Relaxed structures from a DFT study of the etch step *Hf + *OH + HCl(g) + H2O(g) → *Hf-Cl + H2O(g) + H2O(g) (HCl turning OH into H2O, with H2O as the proton's relay) on hydroxylated monoclinic HfO2(001), with 7.6 bridging OH per nm²

They can include metastable forms and reference structures, such as a clean host or a free molecule. Learned potentials proposed many of the starting structures, and made any amorphous part.

A slab (ClH19Hf32O73), relaxed in r2SCAN+rVV10 with the first 36 atoms held:
125
Lattice="10.179 0 0 0 10.3684 0 0 0 27.5" pbc="T T F"
H 3.292 1.962 6
H 8.381 1.962 6.001
H 3.289 7.146 6
H 8.379 7.145 6
O 3.831 1.323 6.473
O 8.92 1.323 6.473
O 3.829 6.508 6.472
O 8.919 6.507 6.472
H 0.565 0.193 6.641
H 5.654 0.192 6.641
H 0.564 5.377 6.64
H 5.653 5.374 6.643
O 4.339 3.886 6.775
O 9.429 3.885 6.775
O 4.34 9.069 6.774
O 9.429 9.069 6.774
O 1.188 0.791 7.1
O 6.277 0.791 7.099
O 1.187 5.975 7.099
O 6.276 5.973 7.1
Hf 2.993 4.966 7.691
Hf 8.083 4.966 7.691
Hf 2.994 10.15 7.691
Hf 8.083 10.15 7.691
Hf 5.069 2.405 7.925
Hf 10.159 2.406 7.924
Hf 5.069 7.59 7.924
Hf 10.158 7.59 7.924
O 1.733 3.438 8.218
O 6.823 3.437 8.218
O 1.733 8.621 8.218
O 6.823 8.621 8.218
O 3.591 1.225 9.029
O 8.681 1.225 9.029
O 3.591 6.409 9.028
O 8.681 6.409 9.028
O 4.027 3.883 9.329
O 9.128 3.888 9.312
O 4.035 9.071 9.307
O 9.121 9.07 9.312
O 0.814 1.647 9.835
O 5.911 1.638 9.821
O 0.819 6.827 9.832
O 5.906 6.82 9.828
Hf 2.453 2.776 10.216
Hf 7.552 2.772 10.196
Hf 2.465 7.958 10.2
Hf 7.55 7.953 10.2
Hf 4.698 0.226 10.65
Hf 9.785 0.216 10.652
Hf 4.697 5.405 10.659
Hf 9.806 5.399 10.658
O 6.38 4.249 10.946
O 1.294 9.441 10.941
O 6.379 9.439 10.944
O 1.317 4.268 10.966
O 3.128 1.337 11.604
O 8.223 1.335 11.592
O 3.129 6.516 11.605
O 8.233 6.511 11.594
O 8.718 3.842 11.87
O 3.624 3.859 11.944
O 3.621 9.033 11.861
O 8.701 9.029 11.877
O 0.363 0.903 12.521
O 5.458 0.931 12.511
O 0.377 6.082 12.54
O 5.471 6.108 12.504
Hf 7.139 4.938 12.814
Hf 2.056 10.138 12.809
Hf 7.134 10.127 12.818
Hf 2.077 4.963 12.875
Hf 9.378 2.396 13.25
Hf 4.289 2.393 13.304
Hf 4.297 7.587 13.253
Hf 9.357 7.567 13.261
O 0.901 3.476 13.607
O 5.94 3.517 13.635
O 0.839 8.703 13.616
O 5.936 8.723 13.635
O 2.694 1.283 14.184
O 7.824 1.259 14.157
O 7.778 6.445 14.16
O 2.742 6.49 14.196
O 8.267 3.918 14.421
O 3.163 9.143 14.41
O 8.254 9.105 14.454
O 3.188 3.964 14.627
O 5.041 1.674 15.219
O 10.108 1.734 15.249
O 5.024 6.927 15.193
O 10.073 6.925 15.209
Hf 6.787 2.727 15.518
Hf 1.645 2.751 15.529
Hf 1.646 7.939 15.487
Hf 6.774 7.945 15.575
Hf 3.752 0.19 15.788
Hf 8.841 0.195 15.789
Hf 8.823 5.39 15.773
Hf 3.829 5.511 15.945
O 5.531 4.242 16.328
O 0.48 4.392 16.281
O 0.487 9.567 16.338
O 5.558 9.565 16.357
H 1.104 5.154 16.478
O 7.52 1.294 16.713
O 2.497 1.369 16.745
O 2.147 6.358 16.66
O 7.585 6.54 16.717
O 2.923 8.945 16.941
H 1.093 10.086 16.895
H 6.173 10.137 16.853
O 7.985 3.853 16.982
O 8.002 9.068 17.024
H 6.016 4.673 17.053
O 2.879 3.854 17.301
H 8.482 3.234 17.52
H 3.475 8.352 17.476
H 8.487 8.392 17.504
H 3.361 3.063 17.588
H 2.441 4.317 18.127
Cl 4.684 6.428 18.212
H 1.867 5.972 18.365
O 1.86 5.3 19.09
H 2.616 5.574 19.626

A slab (ClH15Hf32O71), relaxed in r2SCAN+rVV10 with the first 36 atoms held:
119
Lattice="10.179 0 0 0 10.3684 0 0 0 27.5" pbc="T T F"
H 3.292 1.962 6
H 8.381 1.962 6.001
H 3.289 7.146 6
H 8.379 7.145 6
O 3.831 1.323 6.473
O 8.92 1.323 6.473
O 3.829 6.508 6.472
O 8.919 6.507 6.472
H 0.565 0.193 6.641
H 5.654 0.192 6.641
H 0.564 5.377 6.64
H 5.653 5.374 6.643
O 4.339 3.886 6.775
O 9.429 3.885 6.775
O 4.34 9.069 6.774
O 9.429 9.069 6.774
O 1.188 0.791 7.1
O 6.277 0.791 7.099
O 1.187 5.975 7.099
O 6.276 5.973 7.1
Hf 2.993 4.966 7.691
Hf 8.083 4.966 7.691
Hf 2.994 10.15 7.691
Hf 8.083 10.15 7.691
Hf 5.069 2.405 7.925
Hf 10.159 2.406 7.924
Hf 5.069 7.59 7.924
Hf 10.158 7.59 7.924
O 1.733 3.438 8.218
O 6.823 3.437 8.218
O 1.733 8.621 8.218
O 6.823 8.621 8.218
O 3.591 1.225 9.029
O 8.681 1.225 9.029
O 3.591 6.409 9.028
O 8.681 6.409 9.028
O 4.031 3.882 9.312
O 9.124 3.886 9.307
O 4.038 9.07 9.315
O 9.114 9.066 9.341
O 0.821 1.628 9.824
O 5.911 1.639 9.823
O 0.827 6.819 9.81
O 5.906 6.828 9.827
Hf 2.46 2.769 10.201
Hf 7.553 2.773 10.197
Hf 2.459 7.96 10.198
Hf 7.536 7.963 10.221
Hf 4.699 5.398 10.648
Hf 9.788 5.417 10.643
Hf 4.72 0.215 10.656
Hf 9.788 0.223 10.667
O 6.382 4.249 10.944
O 1.284 4.251 10.945
O 1.279 9.419 10.967
O 6.413 9.459 10.971
O 3.151 1.328 11.593
O 8.223 1.34 11.61
O 3.136 6.522 11.59
O 8.222 6.528 11.599
O 3.609 3.848 11.883
O 8.715 3.862 11.861
O 3.621 9.035 11.878
O 8.71 9.058 11.99
O 0.397 0.945 12.494
O 5.488 0.921 12.519
O 0.38 6.14 12.493
O 5.465 6.098 12.496
Hf 2.036 4.936 12.82
Hf 7.155 4.966 12.81
Hf 2.053 10.128 12.834
Hf 7.164 10.16 12.894
Hf 9.396 2.423 13.239
Hf 4.27 7.558 13.235
Hf 4.266 2.372 13.259
Hf 9.385 7.568 13.321
O 0.855 3.538 13.639
O 5.922 3.544 13.637
O 5.969 8.677 13.585
O 0.825 8.75 13.69
O 2.725 1.245 14.162
O 7.86 1.329 14.208
O 2.705 6.431 14.154
O 7.798 6.46 14.171
O 8.258 3.973 14.423
O 3.189 9.078 14.447
O 3.173 3.898 14.467
O 8.25 9.163 14.738
O 5.044 1.696 15.172
O 10.174 1.697 15.154
O 5.003 6.847 15.171
O 10.154 6.819 15.191
Hf 6.731 2.778 15.449
Hf 1.691 7.911 15.538
Hf 6.631 7.969 15.518
Hf 1.738 2.727 15.589
Hf 3.852 0.125 15.813
Hf 3.731 5.371 15.792
Hf 8.81 5.436 15.818
Hf 9.008 0.351 15.935
O 0.435 4.332 16.343
O 5.549 4.355 16.344
O 5.618 9.495 16.347
O 0.336 9.324 16.42
H 6.529 0.352 16.628
O 7.217 1.102 16.678
O 2.608 1.348 16.706
O 2.452 6.497 16.722
O 7.617 6.715 16.74
O 7.968 3.754 16.932
H 1.022 4.835 16.933
H 6.114 4.767 17.015
O 2.843 9.048 17.016
O 2.884 3.889 17.053
H 0.81 9.697 17.183
H 3.374 3.214 17.531
H 8.487 3.201 17.537
H 3.307 8.41 17.565
Cl 9.723 1.193 18.17

A slab (ClH15Hf32O71), relaxed in r2SCAN+rVV10 with the first 36 atoms held:
119
Lattice="10.179 0 0 0 10.3684 0 0 0 27.5" pbc="T T F"
H 3.292 1.962 6
H 8.381 1.962 6.001
H 3.289 7.146 6
H 8.379 7.145 6
O 3.831 1.323 6.473
O 8.92 1.323 6.473
O 3.829 6.508 6.472
O 8.919 6.507 6.472
H 0.565 0.193 6.641
H 5.654 0.192 6.641
H 0.564 5.377 6.64
H 5.653 5.374 6.643
O 4.339 3.886 6.775
O 9.429 3.885 6.775
O 4.34 9.069 6.774
O 9.429 9.069 6.774
O 1.188 0.791 7.1
O 6.277 0.791 7.099
O 1.187 5.975 7.099
O 6.276 5.973 7.1
Hf 2.993 4.966 7.691
Hf 8.083 4.966 7.691
Hf 2.994 10.15 7.691
Hf 8.083 10.15 7.691
Hf 5.069 2.405 7.925
Hf 10.159 2.406 7.924
Hf 5.069 7.59 7.924
Hf 10.158 7.59 7.924
O 1.733 3.438 8.218
O 6.823 3.437 8.218
O 1.733 8.621 8.218
O 6.823 8.621 8.218
O 3.591 1.225 9.029
O 8.681 1.225 9.029
O 3.591 6.409 9.028
O 8.681 6.409 9.028
O 4.035 3.884 9.304
O 9.125 3.885 9.304
O 4.038 9.075 9.311
O 9.121 9.075 9.324
O 5.9 1.647 9.844
O 0.812 6.84 9.837
O 5.902 6.836 9.833
O 0.806 1.652 9.851
Hf 2.466 2.768 10.2
Hf 7.556 2.768 10.199
Hf 2.46 7.968 10.202
Hf 7.547 7.963 10.208
Hf 4.702 5.396 10.641
Hf 9.791 5.4 10.642
Hf 4.706 0.212 10.664
Hf 9.788 0.217 10.67
O 1.307 4.265 10.926
O 6.396 4.263 10.925
O 1.311 9.473 10.936
O 6.403 9.463 10.952
O 3.132 1.328 11.613
O 8.216 1.332 11.614
O 3.13 6.51 11.583
O 8.222 6.514 11.583
O 3.627 3.831 11.865
O 8.715 3.835 11.862
O 3.624 9.024 11.868
O 8.713 9.033 11.914
O 0.348 6.057 12.523
O 5.45 6.07 12.508
O 0.348 0.884 12.576
O 5.446 0.885 12.565
Hf 2.058 4.953 12.801
Hf 7.152 4.961 12.798
Hf 2.062 10.137 12.835
Hf 7.154 10.136 12.858
Hf 4.28 7.561 13.241
Hf 4.267 2.391 13.275
Hf 9.354 2.406 13.272
Hf 9.39 7.564 13.272
O 0.925 8.62 13.545
O 0.867 3.487 13.61
O 5.949 3.498 13.61
O 5.988 8.647 13.58
O 2.717 6.447 14.142
O 7.814 6.454 14.138
O 2.716 1.276 14.215
O 7.822 1.278 14.213
O 3.163 3.95 14.411
O 8.253 3.965 14.41
O 3.226 9.117 14.428
O 8.283 9.113 14.535
O 4.999 6.906 15.198
O 10.097 6.93 15.238
O 5 1.776 15.294
O 10.065 1.833 15.315
Hf 1.673 2.79 15.489
Hf 6.747 2.807 15.487
Hf 1.647 8.017 15.542
Hf 6.684 7.979 15.546
Hf 3.914 0.084 15.795
Hf 9.032 0.143 15.806
Hf 3.726 5.42 15.767
Hf 8.817 5.438 15.771
O 0.585 9.643 16.065
O 5.609 9.534 16.238
O 0.502 4.43 16.283
O 5.571 4.42 16.296
H 1.113 5.067 16.71
H 6.201 5.081 16.673
O 2.411 6.507 16.709
O 7.401 6.451 16.664
O 2.399 1.255 16.81
O 7.441 1.284 16.792
O 2.932 3.791 16.921
O 8.029 3.801 16.911
H 1.749 0.545 16.992
H 6.802 0.578 17.009
O 2.95 9.06 17.035
H 3.398 3.228 17.541
H 3.44 8.384 17.51
H 8.465 3.245 17.558
Cl 8.286 9.025 17.661

A slab (ClH15Hf32O71), relaxed in r2SCAN+rVV10 with the first 36 atoms held:
119
Lattice="10.179 0 0 0 10.3684 0 0 0 27.5" pbc="T T F"
H 3.292 1.962 6
H 8.381 1.962 6.001
H 3.289 7.146 6
H 8.379 7.145 6
O 3.831 1.323 6.473
O 8.92 1.323 6.473
O 3.829 6.508 6.472
O 8.919 6.507 6.472
H 0.565 0.193 6.641
H 5.654 0.192 6.641
H 0.564 5.377 6.64
H 5.653 5.374 6.643
O 4.339 3.886 6.775
O 9.429 3.885 6.775
O 4.34 9.069 6.774
O 9.429 9.069 6.774
O 1.188 0.791 7.1
O 6.277 0.791 7.099
O 1.187 5.975 7.099
O 6.276 5.973 7.1
Hf 2.993 4.966 7.691
Hf 8.083 4.966 7.691
Hf 2.994 10.15 7.691
Hf 8.083 10.15 7.691
Hf 5.069 2.405 7.925
Hf 10.159 2.406 7.924
Hf 5.069 7.59 7.924
Hf 10.158 7.59 7.924
O 1.733 3.438 8.218
O 6.823 3.437 8.218
O 1.733 8.621 8.218
O 6.823 8.621 8.218
O 3.591 1.225 9.029
O 8.681 1.225 9.029
O 3.591 6.409 9.028
O 8.681 6.409 9.028
O 4.035 3.885 9.307
O 9.125 3.887 9.307
O 4.038 9.073 9.31
O 9.119 9.073 9.326
O 5.905 1.643 9.836
O 0.806 1.651 9.849
O 0.814 6.836 9.838
O 5.903 6.833 9.831
Hf 2.464 2.771 10.2
Hf 7.555 2.77 10.2
Hf 2.463 7.962 10.203
Hf 7.545 7.96 10.207
Hf 4.7 5.399 10.648
Hf 9.791 5.402 10.646
Hf 4.705 0.214 10.656
Hf 9.788 0.218 10.67
O 1.305 4.269 10.932
O 6.393 4.262 10.931
O 1.305 9.459 10.937
O 6.399 9.453 10.958
O 3.137 1.327 11.596
O 8.214 1.332 11.615
O 3.13 6.511 11.594
O 8.223 6.517 11.584
O 3.621 3.837 11.869
O 8.718 3.838 11.865
O 3.629 9.024 11.868
O 8.708 9.034 11.924
O 5.457 0.898 12.543
O 0.346 6.066 12.539
O 5.458 6.085 12.509
O 0.348 0.882 12.563
Hf 2.047 4.936 12.816
Hf 7.161 4.971 12.8
Hf 2.062 10.128 12.829
Hf 7.145 10.137 12.851
Hf 4.266 2.387 13.262
Hf 9.375 2.411 13.272
Hf 4.283 7.566 13.251
Hf 9.386 7.576 13.283
O 0.878 3.468 13.598
O 5.944 3.523 13.611
O 0.898 8.645 13.58
O 5.985 8.656 13.606
O 7.824 6.459 14.148
O 2.722 1.265 14.164
O 7.809 1.286 14.216
O 2.705 6.45 14.158
O 3.171 3.931 14.431
O 8.264 3.966 14.417
O 3.205 9.111 14.426
O 8.277 9.139 14.562
O 5.005 1.772 15.245
O 4.992 6.896 15.211
O 10.056 1.799 15.306
O 10.087 6.97 15.274
Hf 6.721 2.825 15.468
Hf 1.7 7.938 15.524
Hf 1.705 2.734 15.553
Hf 6.654 7.996 15.58
Hf 3.843 0.139 15.804
Hf 8.907 0.228 15.807
Hf 3.733 5.38 15.783
Hf 8.827 5.438 15.772
O 0.598 9.69 16.122
O 0.512 4.43 16.26
O 5.57 4.421 16.335
O 5.588 9.543 16.279
H 6.211 5.118 16.635
H 1.208 10.309 16.594
O 2.442 1.266 16.701
H 1.118 5.047 16.718
O 7.392 6.43 16.677
O 2.406 6.469 16.712
H 6.635 0.51 16.846
O 7.306 1.238 16.764
O 8.07 3.737 16.857
O 2.928 3.826 16.991
O 2.908 9.006 16.996
H 3.441 3.18 17.481
H 3.41 8.365 17.503
Cl 8.308 9.024 17.649
H 7.974 3.614 17.803

A slab (ClH15Hf32O71), relaxed in r2SCAN+rVV10 with the first 36 atoms held:
119
Lattice="10.179 0 0 0 10.3684 0 0 0 27.5" pbc="T T F"
H 3.29 1.96 6
H 8.38 1.96 6
H 3.29 7.15 6
H 8.38 7.15 6
O 3.83 1.32 6.47
O 8.92 1.32 6.47
O 3.83 6.51 6.47
O 8.92 6.51 6.47
H 0.56 0.19 6.64
H 5.65 0.19 6.64
H 0.56 5.38 6.64
H 5.65 5.37 6.64
O 4.34 3.89 6.77
O 9.43 3.88 6.77
O 4.34 9.07 6.77
O 9.43 9.07 6.77
O 1.19 0.79 7.1
O 6.28 0.79 7.1
O 1.19 5.98 7.1
O 6.28 5.97 7.1
Hf 2.99 4.97 7.69
Hf 8.08 4.97 7.69
Hf 2.99 10.15 7.69
Hf 8.08 10.15 7.69
Hf 5.07 2.41 7.92
Hf 10.16 2.41 7.92
Hf 5.07 7.59 7.92
Hf 10.16 7.59 7.92
O 1.73 3.44 8.22
O 6.82 3.44 8.22
O 1.73 8.62 8.22
O 6.82 8.62 8.22
O 3.59 1.22 9.03
O 8.68 1.22 9.03
O 3.59 6.41 9.03
O 8.68 6.41 9.03
O 4.033 3.885 9.307
O 9.123 3.887 9.307
O 4.036 9.069 9.308
O 9.12 9.069 9.321
O 0.811 1.645 9.839
O 5.903 1.645 9.833
O 0.816 6.827 9.831
O 5.904 6.827 9.832
Hf 2.464 2.768 10.202
Hf 7.553 2.769 10.2
Hf 2.461 7.958 10.2
Hf 7.549 7.955 10.208
Hf 4.704 0.214 10.653
Hf 9.787 0.219 10.659
Hf 4.7 5.399 10.651
Hf 9.79 5.402 10.65
O 1.3 4.259 10.941
O 6.39 4.26 10.94
O 1.299 9.448 10.943
O 6.395 9.447 10.952
O 3.135 1.325 11.598
O 8.219 1.329 11.597
O 3.13 6.512 11.593
O 8.221 6.513 11.593
O 3.624 3.836 11.874
O 8.713 3.841 11.87
O 3.625 9.023 11.868
O 8.71 9.03 11.914
O 0.363 0.902 12.542
O 5.455 0.893 12.537
O 0.359 6.082 12.529
O 5.449 6.081 12.528
Hf 2.056 4.945 12.815
Hf 7.146 4.95 12.813
Hf 2.056 10.128 12.82
Hf 7.144 10.128 12.842
Hf 4.288 2.393 13.27
Hf 9.38 2.409 13.263
Hf 4.281 7.58 13.256
Hf 9.384 7.574 13.283
O 0.867 3.508 13.62
O 5.956 3.499 13.613
O 0.875 8.668 13.602
O 5.968 8.665 13.615
O 2.711 1.275 14.173
O 7.823 1.276 14.164
O 2.714 6.457 14.163
O 7.802 6.467 14.161
O 3.176 3.939 14.438
O 8.264 3.955 14.432
O 3.188 9.125 14.427
O 8.258 9.119 14.542
O 4.99 6.938 15.246
O 5.008 1.745 15.259
O 10.079 1.801 15.276
O 10.093 6.93 15.264
Hf 1.691 2.767 15.548
Hf 6.764 2.768 15.537
Hf 1.687 7.938 15.531
Hf 6.737 7.901 15.543
Hf 3.751 0.209 15.789
Hf 8.877 0.256 15.795
Hf 3.745 5.39 15.79
Hf 8.836 5.392 15.794
O 0.575 9.65 16.19
O 0.489 4.397 16.34
O 5.564 4.391 16.325
O 5.597 9.578 16.319
O 2.423 1.31 16.721
O 7.476 1.291 16.696
H 6.198 5.033 16.725
O 7.387 6.388 16.664
O 2.408 6.478 16.714
H 1.153 10.21 16.746
H 6.213 10.222 16.733
H 1.101 5.003 16.805
O 8.019 3.832 16.985
O 2.921 3.854 16.999
O 2.933 9.025 16.985
H 3.446 3.21 17.481
H 8.537 3.192 17.479
H 3.43 8.394 17.51
Cl 8.217 8.95 17.589

A slab (ClH15Hf32O71), relaxed in r2SCAN+rVV10 with the first 36 atoms held:
119
Lattice="10.179 0 0 0 10.3684 0 0 0 27.5" pbc="T T F"
H 3.292 1.962 6
H 8.381 1.962 6.001
H 3.289 7.146 6
H 8.379 7.145 6
O 3.831 1.323 6.473
O 8.92 1.323 6.473
O 3.829 6.508 6.472
O 8.919 6.507 6.472
H 0.565 0.193 6.641
H 5.654 0.192 6.641
H 0.564 5.377 6.64
H 5.653 5.374 6.643
O 4.339 3.886 6.775
O 9.429 3.885 6.775
O 4.34 9.069 6.774
O 9.429 9.069 6.774
O 1.188 0.791 7.1
O 6.277 0.791 7.099
O 1.187 5.975 7.099
O 6.276 5.973 7.1
Hf 2.993 4.966 7.691
Hf 8.083 4.966 7.691
Hf 2.994 10.15 7.691
Hf 8.083 10.15 7.691
Hf 5.069 2.405 7.925
Hf 10.159 2.406 7.924
Hf 5.069 7.59 7.924
Hf 10.158 7.59 7.924
O 1.733 3.438 8.218
O 6.823 3.437 8.218
O 1.733 8.621 8.218
O 6.823 8.621 8.218
O 3.591 1.225 9.029
O 8.681 1.225 9.029
O 3.591 6.409 9.028
O 8.681 6.409 9.028
O 4.031 3.884 9.314
O 9.125 3.886 9.308
O 4.038 9.07 9.313
O 9.115 9.065 9.338
O 0.822 1.627 9.822
O 5.909 1.642 9.825
O 0.827 6.817 9.81
O 5.905 6.829 9.833
Hf 2.46 2.768 10.203
Hf 7.553 2.773 10.197
Hf 2.459 7.959 10.195
Hf 7.539 7.961 10.222
Hf 9.786 5.417 10.647
Hf 4.72 0.216 10.656
Hf 9.788 0.223 10.662
Hf 4.699 5.398 10.652
O 1.284 4.249 10.949
O 6.381 4.25 10.948
O 1.279 9.418 10.965
O 6.414 9.459 10.965
O 3.149 1.328 11.596
O 8.227 1.338 11.595
O 3.137 6.523 11.589
O 8.222 6.527 11.607
O 3.612 3.847 11.885
O 8.711 3.863 11.865
O 3.62 9.033 11.874
O 8.713 9.056 11.983
O 0.399 0.947 12.491
O 5.481 0.912 12.522
O 0.387 6.143 12.489
O 5.457 6.09 12.516
Hf 2.043 4.941 12.82
Hf 7.143 4.945 12.821
Hf 2.05 10.129 12.826
Hf 7.166 10.159 12.888
Hf 9.396 2.422 13.236
Hf 4.266 7.569 13.236
Hf 4.277 2.377 13.265
Hf 9.391 7.568 13.317
O 5.933 3.52 13.633
O 0.855 3.552 13.646
O 5.966 8.676 13.586
O 0.825 8.747 13.686
O 2.714 1.249 14.168
O 7.863 1.325 14.164
O 2.718 6.435 14.156
O 7.781 6.462 14.183
O 8.265 3.968 14.438
O 3.18 9.09 14.44
O 3.174 3.905 14.469
O 8.247 9.152 14.726
O 5.029 1.69 15.189
O 10.155 1.732 15.157
O 10.156 6.808 15.179
O 4.998 6.883 15.207
Hf 6.764 2.723 15.496
Hf 1.686 7.91 15.541
Hf 6.69 7.903 15.477
Hf 1.706 2.758 15.585
Hf 3.783 0.18 15.796
Hf 3.741 5.368 15.799
Hf 8.822 5.413 15.828
Hf 8.989 0.366 15.946
O 5.554 4.344 16.34
O 0.441 4.355 16.365
O 0.339 9.3 16.432
O 5.655 9.527 16.378
O 7.297 1.131 16.623
H 6.281 10.295 16.587
O 2.556 1.358 16.707
O 2.44 6.484 16.72
O 7.643 6.719 16.747
H 1.042 4.889 16.916
O 7.968 3.799 16.977
H 6.111 4.72 17.038
O 2.892 9.041 16.993
O 2.886 3.891 17.052
H 0.779 9.68 17.212
H 3.372 3.213 17.529
H 8.492 3.22 17.554
H 3.336 8.424 17.579
Cl 9.779 1.17 18.187
